Relaxed surfaces of YScO2 (R-3m)

Miller indices refer to the conventional cell with roughly a = 3.6 Å, c = 18.4 Å. A slab's termination, or an adsorbate's site, needn't be the most stable one. Unless it was free, the lattice is the bulk crystal's, which may come from another functional.

A (01-12) slab (6 O, 3 Sc and 3 Y atoms), relaxed in RPBE:
12
Lattice="3.6062 0 0 0 6.4991 0 0 0 22.5195" pbc="T T F"
O 0 0.373 7.706
Y 1.803 5.682 8.372
Sc 0 2.194 8.512
O 0 4.202 8.812
O 1.803 5.789 10.572
Sc 1.803 1.249 11.26
Y 0 4.498 11.26
O 1.803 3.207 11.947
O 0 4.794 13.707
Sc 0 0.303 14.007
Y 1.803 3.314 14.147
O 0 2.124 14.813

A (01-12) slab with O added as an adsorbate (13 O, 6 Sc and 6 Y atoms), relaxed in RPBE with the first 14 atoms held:
25
Lattice="-7.2124 0 0 -3.6062 -6.4991 0 0 0 22.5195" pbc="T T F"
O -7.212 -6.126 6.456
O -3.606 -6.126 6.456
Y -5.409 -0.817 7.122
Y -1.803 -0.817 7.122
Sc -7.212 -4.305 7.262
Sc -3.606 -4.305 7.262
O -7.212 -2.297 7.562
O -3.606 -2.297 7.562
O -5.409 -0.71 9.322
O -1.803 -0.71 9.322
Sc -9.015 -5.251 10.01
Sc -5.409 -5.251 10.01
Y -7.212 -2.001 10.01
Y -3.606 -2.001 10.01
O -5.409 -3.33 10.611
O -9.015 -3.321 10.752
O -7.066 -1.649 12.258
O -3.752 -1.649 12.258
Y -5.409 -3.183 12.818
Y -1.803 -2.915 13.017
Sc -6.989 -6.326 13.153
Sc -3.829 -6.326 13.152
O -7.263 -4.335 13.461
O -3.555 -4.335 13.461
O -1.803 -0.706 14.002

A (01-12) slab with O added as an adsorbate (13 O, 6 Sc and 6 Y atoms), relaxed in RPBE with the first 14 atoms held:
25
Lattice="-7.2124 0 0 -3.6062 -6.4991 0 0 0 22.5195" pbc="T T F"
O -7.212 -6.126 6.456
O -3.606 -6.126 6.456
Y -5.409 -0.817 7.122
Y -1.803 -0.817 7.122
Sc -7.212 -4.305 7.262
Sc -3.606 -4.305 7.262
O -7.212 -2.297 7.562
O -3.606 -2.297 7.562
O -5.409 -0.71 9.322
O -1.803 -0.71 9.322
Sc -9.015 -5.251 10.01
Sc -5.409 -5.251 10.01
Y -7.212 -2.001 10.01
Y -3.606 -2.001 10.01
O -9.016 -3.271 10.745
O -5.409 -3.271 10.745
O -3.606 -5.827 10.865
O -3.606 -1.69 12.519
Sc -7.212 -6.179 12.747
O -7.212 -1.717 12.663
Sc -3.606 -6.165 12.773
Y -5.414 -3.16 12.954
Y -1.799 -3.16 12.954
O -7.212 -4.398 13.597
O -3.606 -4.346 13.638

A (01-12) slab (12 O, 6 Sc and 6 Y atoms), relaxed in RPBE with the first 14 atoms held:
24
Lattice="-7.2124 0 0 -3.6062 -6.4991 0 0 0 22.5195" pbc="T T F"
O -7.212 -6.126 6.456
O -3.606 -6.126 6.456
Y -5.409 -0.817 7.122
Y -1.803 -0.817 7.122
Sc -7.212 -4.305 7.262
Sc -3.606 -4.305 7.262
O -7.212 -2.297 7.562
O -3.606 -2.297 7.562
O -5.409 -0.71 9.322
O -1.803 -0.71 9.322
Sc -9.015 -5.251 10.01
Sc -5.409 -5.251 10.01
Y -7.212 -2.001 10.01
Y -3.606 -2.001 10.01
O -9.015 -3.292 10.696
O -5.409 -3.292 10.695
O -7.214 -1.71 12.45
O -3.604 -1.71 12.45
Sc -7.211 -6.203 12.76
Sc -3.608 -6.203 12.76
Y -5.409 -3.187 12.893
Y -1.803 -3.188 12.893
O -7.212 -4.377 13.557
O -3.607 -4.377 13.557
